Relaxed structures: I-42d SiO2(100) on I4/mmm Ba4As2O(001)

3 cells of SiO2(100) on 4 of Ba4As2O(001), with [001] along [1-10]; the film is strained by −0.5% and −0.9% in the plane and −0.2% along its normal. The learned potential PET-MAD placed the film on the substrate, for up to three pairs of terminations. DFT then relaxed up to 6 Å on each side of the interface, with the rest of the substrate held and the rest of the film rigid, and the same atoms of each slab alone.

The strained slab of I-42d SiO2(100) alone (96 O and 48 Si atoms), relaxed in r2SCAN+rVV10:
144
Lattice="5.1361 5.1361 0 -10.2722 10.2722 0 0 0 33.6" pbc="T T F"
O -4.84 9.368 7.241
O -8.355 12.083 7.447
O -0.684 7.588 7.632
O -5.5 12.598 7.772
Si -7.115 12.704 8.044
O -2.28 9.62 8.341
O 2.978 4.079 8.45
O 1.347 6.315 8.361
Si -3.922 9.39 8.453
Si 2.636 5.544 8.746
Si -0.24 6.532 8.803
Si -1.038 8.764 8.792
Si -4.911 12.088 9.189
O -0.511 5.028 9.347
O 0.052 9.826 9.363
O -3.828 8.124 9.531
O -4.337 10.668 9.528
O 3.59 6.443 9.57
O -6.7 12.066 9.725
O -3.932 13.224 9.82
O -0.819 7.539 9.96
O 0.894 1.138 10.222
O -6.286 7.793 10.229
O -2.757 4.376 10.342
Si -1.226 4.512 10.724
Si -4.251 4.829 10.74
Si -7.722 8.267 10.74
Si -7.855 11.365 10.731
Si -0.538 1.524 10.833
Si -4.749 7.801 10.782
O -7.527 9.849 11.086
O -0.594 3.087 11.184
O -4.369 6.321 11.329
O -1.016 5.495 11.981
O 4.048 5.702 12.022
O -4.506 8.841 12.028
O 0.536 8.989 11.98
O -7.892 12.335 12.02
O -2.829 12.536 12.072
O 1.482 5.562 12.648
O -1.953 9.014 12.684
O -5.38 12.42 12.654
Si 2.971 5.355 13.22
Si -0.029 5.779 13.22
Si -0.453 8.779 13.22
Si -3.453 9.203 13.22
Si -3.877 12.204 13.22
Si -6.877 12.627 13.22
O 3.18 3.855 13.77
O -0.244 7.279 13.77
O -3.668 10.703 13.77
O -0.283 4.753 14.439
O 3.228 6.382 14.437
O -3.707 8.178 14.439
O -0.196 9.806 14.437
O -7.131 11.602 14.439
O -3.62 13.23 14.437
O 0.615 1.291 15.109
O -2.809 4.715 15.109
O -6.233 8.139 15.109
Si -0.885 1.499 15.658
Si -1.309 4.499 15.658
Si -4.309 4.923 15.658
Si -4.733 7.923 15.658
Si -7.733 8.347 15.658
Si -8.157 11.348 15.658
O -1.101 2.999 16.207
O -4.524 6.423 16.207
O -7.949 9.847 16.207
O -1.052 5.526 16.875
O 3.997 5.609 16.877
O -4.476 8.95 16.875
O 0.573 9.034 16.877
O -7.9 12.374 16.875
O -2.851 12.458 16.877
O 1.471 5.571 17.546
O -1.953 8.995 17.546
O -5.377 12.419 17.546
Si 2.971 5.355 18.095
Si -0.029 5.779 18.095
Si -0.453 8.779 18.095
Si -3.453 9.203 18.095
Si -3.877 12.204 18.095
Si -6.877 12.627 18.095
O 3.18 3.855 18.645
O -0.244 7.279 18.645
O -3.668 10.703 18.645
O -0.283 4.753 19.314
O 3.228 6.382 19.312
O -3.707 8.178 19.314
O -0.196 9.806 19.312
O -7.131 11.602 19.314
O -3.62 13.23 19.312
O 0.615 1.291 19.984
O -2.809 4.715 19.984
O -6.233 8.139 19.984
Si -0.885 1.499 20.533
Si -1.309 4.499 20.532
Si -4.309 4.923 20.533
Si -4.733 7.923 20.532
Si -7.733 8.347 20.533
Si -8.157 11.348 20.532
O -1.101 2.999 21.082
O -4.524 6.423 21.082
O -7.949 9.847 21.082
O -1.051 5.522 21.758
O 3.993 5.608 21.755
O -4.475 8.946 21.758
O 0.569 9.032 21.755
O -7.899 12.37 21.758
O -2.855 12.457 21.755
O 1.483 5.784 22.454
O -1.941 9.208 22.454
O -5.365 12.632 22.454
Si 2.97 5.456 22.999
Si -0.038 5.885 22.951
Si -0.454 8.88 22.999
Si -3.462 9.309 22.951
Si -3.879 12.304 22.999
Si -6.886 12.733 22.951
O 3.036 3.921 23.519
O -0.388 7.345 23.519
O -3.812 10.769 23.519
O -0.201 4.75 24.139
O -3.625 8.174 24.139
O -7.049 11.598 24.139
O 3.342 6.493 24.181
O -0.082 9.917 24.181
O -3.506 13.341 24.181
O 0.69 1.138 24.805
O -2.735 4.562 24.805
O -6.159 7.986 24.805
Si -1.304 3.972 24.955
Si -4.729 7.396 24.955
Si -8.153 10.82 24.955
Si -0.849 1.203 25.557
Si -4.273 4.628 25.557
Si -7.697 8.052 25.557
O -0.84 2.862 25.949
O -4.264 6.286 25.949
O -7.688 9.71 25.949
O 4.037 5.277 26.604
O 0.613 8.701 26.604
O -2.812 12.125 26.604
